Relaxed structures: Cmcm LaRh(010) on Pm-3m SrTiO3(100)

1 cell of LaRh(010) on 1 of SrTiO3(100), with [001] along [010]; the film is strained by −1.6% and −4.8% in the plane and +4.9% along its normal. The learned potential PET-MAD placed the film on the substrate, for up to three pairs of terminations. DFT then relaxed up to 6 Å on each side of the interface, with the rest of the substrate held and the rest of the film rigid, and the same atoms of each slab alone.

The interface (4 La, 15 O, 4 Rh, 5 Sr and 5 Ti atoms), relaxed in r2SCAN+rVV10:
33
Lattice="3.902 0 0 0 3.902 0 0 0 43.2" pbc="T T F"
O 1.948 1.948 7.208
Sr 0.004 0.002 7.417
Ti 1.952 1.952 9.109
O 3.901 1.949 9.154
O 1.95 3.9 9.153
O 1.95 1.949 11.12
Sr 0.002 0.001 11.162
O 1.951 0 13.055
O 0 1.951 13.055
Ti 1.951 1.951 13.055
Sr 0 0 15.006
O 1.951 1.951 15.006
O 1.951 0 16.957
O 0 1.951 16.957
Ti 1.951 1.951 16.957
Sr 0 0 18.908
O 1.951 1.951 18.908
Ti 1.951 1.952 20.835
O 1.951 0.001 20.879
O 0.001 1.952 20.874
Sr 0.001 0.002 22.748
O 1.952 1.953 22.831
Ti 1.952 1.955 24.745
O 1.952 0.003 24.845
O 0.001 1.955 24.81
La 0.001 0.005 26.698
Rh 1.952 1.956 27.656
Rh 0.001 1.962 29.604
La 1.954 0.01 30.185
La 0.002 1.96 32.914
Rh 1.953 0.011 33.481
Rh 3.901 3.894 35.584
La 1.956 1.947 36.182

The strained slab of Cmcm LaRh(010) alone (4 La and 4 Rh atoms), relaxed in r2SCAN+rVV10:
8
Lattice="3.902 0 0 0 3.902 0 0 0 22.4" pbc="T T F"
La 0.009 0.021 6.503
Rh 1.954 1.964 7.147
Rh 0.004 1.974 9.203
La 1.957 0.021 9.8
La 0.006 1.973 12.509
Rh 1.958 0.024 13.076
Rh 0.003 0.004 15.179
La 1.96 1.96 15.777

The interface (4 La, 15 O, 4 Rh, 5 Sr and 5 Ti atoms), relaxed in r2SCAN+rVV10:
33
Lattice="3.902 0 0 0 3.902 0 0 0 43.2" pbc="T T F"
O 1.989 0.034 7.023
O 0.046 1.979 7.029
Ti 1.89 1.905 7.117
Sr 3.867 3.886 8.857
O 1.97 1.957 8.958
O 1.979 0.001 10.909
Ti 1.908 1.948 10.925
O 0.022 1.952 10.908
Sr 0 0 12.847
O 1.951 1.951 12.847
O 1.951 0 14.798
O 0 1.951 14.798
Ti 1.951 1.951 14.798
Sr 0 0 16.749
O 1.951 1.951 16.749
O 1.951 0 18.7
O 0 1.951 18.7
Ti 1.951 1.951 18.7
Sr 0 0.001 20.604
O 1.952 1.951 20.66
O 1.952 0.001 22.607
O 0.001 1.952 22.609
Ti 1.951 1.952 22.604
Sr 0.001 0.002 24.336
O 1.952 1.952 24.611
La 1.953 1.953 27.032
Rh 0.001 0.002 27.738
Rh 1.953 0.006 29.792
La 0.003 1.957 30.376
La 1.954 0.005 33.096
Rh 0.003 1.958 33.663
Rh 1.951 1.938 35.766
La 0.006 3.894 36.364
